Computed properties of In2ZnSnSe4 (I-42m)

In2ZnSnSe4 was modelled from Tl2ZnSnSe4 (I-42m; itself a constructed crystal) by replacing Tl by In.

VASP relaxed the cell in PBEsol, with PBE PAW potentials (Zn, Se, In_d, Sn_d), a 450 eV cutoff, Gaussian smearing of 0.02 eV. A copy was also relaxed with the machine-learned potential SevenNet-0, MS-PBEl (VASP) and the hybrid HSE12 (VASP).

Computing times, on virtual CPUs of a shared Intel Xeon server
Method | k-points | One run
PBEsol (VASP) | 5×5×5 | 97 s on 1 CPU
MS-PBEl (VASP) | 5×5×5 | 4.2 min on 2 CPUs
HSE12 (VASP) | 3×3×3 | 4.1 min on 16 CPUs
HSE06 (VASP) | 3×3×3 | 4.2 min on 16 CPUs
SevenNet-0 | n/a | under 1 s on 1 CPU
One run is the wall time to compute the 8-atom cell from scratch, at fixed geometry with those k-points, plus any analysis of its bands, orbitals and charges, which differs between methods. Semilocal runs correct the energies, forces and stresses of HSE12 (VASP) and HSE06 (VASP) for a coarse k-mesh, and a single run's time leaves them out.

A machine-learned potential finds that this structure, once disturbed, distorts and gains at least 12 meV per atom. MS-PBEl is a meta-GGA “made simple”, meant for molecules on metals. HSE12 is a refit of the screened hybrid HSE06, with more exact exchange.

The crystal is tetragonal (I-42m). Its primitive cell in fractional coordinates:
a, b, c = 6.461, 6.461, 6.461 Å; α, β, γ = 104.47°, 104.47°, 120.03°
Zn 0 0 0
Se 0.4154 0.0675 0
Se 0.9325 0.9325 0.3479
Se 0.0675 0.4154 0
Se 0.5846 0.5846 0.6521
Sn 0.5 0.5 0
In 0 0.5 0.5
In 0.5 0 0.5

Zn has 4 Se at 2.49 Å; Sn has 4 Se at 2.56 Å.

Property | PBEsol | SevenNet-0 | MS-PBEl | HSE12
Formation energy (eV/atom) | −0.363 | −0.413 | −0.328 | n/a
Volume per atom (Å³) | 25.28 | 27.81 | 27.67 | 27.06
Highest TO phonon at Γ (cm⁻¹) | 241 | 220 | n/a | n/a

It has no band gap in PBEsol.

At 0 K, PBEsol finds it unstable, with imaginary vibration at the zone centre (down to 32i cm⁻¹).